Relaxed crystal structures

Y3RhSi3 (C2/m), relaxed in r2SCAN+rVV10:
{"group": "C2/m", "cell": {"a": 10.548, "b": 4.217, "c": 13.534, "beta": 110.88}, "sites": [["Y", "4i", 0.0225, 0, 0.3758], ["Y", "4i", 0.102, 0, 0.921], ["Y", "4i", 0.2437, 0, 0.2278], ["Rh", "4i", 0.2528, 0, 0.5835], ["Si", "4i", 0.3684, 0, 0.4562], ["Si", "4i", 0.3865, 0, 0.9243], ["Si", "4i", 0.4519, 0, 0.7627]]}

YRh3Si2 (P6/mmm), relaxed in r2SCAN+rVV10:
{"group": "P6/mmm", "cell": {"a": 5.478, "c": 3.634}, "sites": [["Y", "1a", 0, 0, 0], ["Si", "2c", "1/3", "2/3", 0], ["Rh", "3g", 0.5, 0, 0.5]]}

YRh3Si2 (Imma), relaxed in r2SCAN+rVV10:
{"group": "Imma", "cell": {"a": 7.122, "b": 9.542, "c": 5.505}, "sites": [["Y", "4e", 0, 0.25, 0.7091], ["Rh", "4c", 0.25, 0.25, 0.25], ["Rh", "8f", 0.2849, 0, 0], ["Si", "8h", 0, 0.0781, 0.1952]]}

YRh3Si2 (Cccm), relaxed in r2SCAN+rVV10:
{"group": "Cccm", "cell": {"a": 5.518, "b": 9.538, "c": 7.117}, "sites": [["Y", "4c", 0, 0, 0], ["Rh", "4b", 0, 0.5, 0.25], ["Rh", "8k", 0.25, 0.25, 0.2827], ["Si", "8l", 0.0466, 0.3287, 0]]}

YRh4Si2 (P42/mnm), relaxed in r2SCAN+rVV10:
{"group": "P4_2/mnm", "cell": {"a": 7.576, "c": 3.72}, "sites": [["Y", "2b", 0, 0, 0.5], ["Rh", "8i", 0.0731, 0.3295, 0], ["Si", "4g", 0.229, 0.771, 0]]}

YRh2Si (R-3m), relaxed in r2SCAN+rVV10:
{"group": "R-3m", "cell": {"a": 5.493, "c": 22.559}, "sites": [["Y", "3a", 0, 0, 0], ["Y", "6c", 0, 0, 0.1413], ["Si", "3b", 0, 0, 0.5], ["Si", "6c", 0, 0, 0.333], ["Rh", "18h", 0.4993, 0.5007, 0.0792]]}

Y2Rh3Si (P63/mmc), relaxed in r2SCAN+rVV10:
{"group": "P6_3/mmc", "cell": {"a": 5.514, "c": 7.76}, "sites": [["Y", "4f", "1/3", "2/3", 0.0603], ["Si", "2a", 0, 0, 0], ["Rh", "6h", 0.8337, 0.6674, 0.25]]}

Y3Rh7Si2 (R-3m), relaxed in r2SCAN+rVV10:
{"group": "R-3m", "cell": {"a": 5.42, "c": 23.575}, "sites": [["Y", "3a", 0, 0, 0], ["Y", "6c", 0, 0, 0.1422], ["Rh", "3b", 0, 0, 0.5], ["Si", "6c", 0, 0, 0.3336], ["Rh", "18h", 0.4995, 0.5005, 0.0757]]}

YRh3Si2 (Cmmm), relaxed in r2SCAN+rVV10:
{"group": "Cmmm", "cell": {"a": 5.498, "b": 9.57, "c": 7.118}, "sites": [["Y", "2a", 0, 0, 0], ["Y", "2d", 0, 0, 0.5], ["Rh", "4l", 0, 0.5, 0.2859], ["Rh", "8m", 0.25, 0.25, 0.2286], ["Si", "4i", 0, 0.3639, 0], ["Si", "4j", 0, 0.3104, 0.5]]}
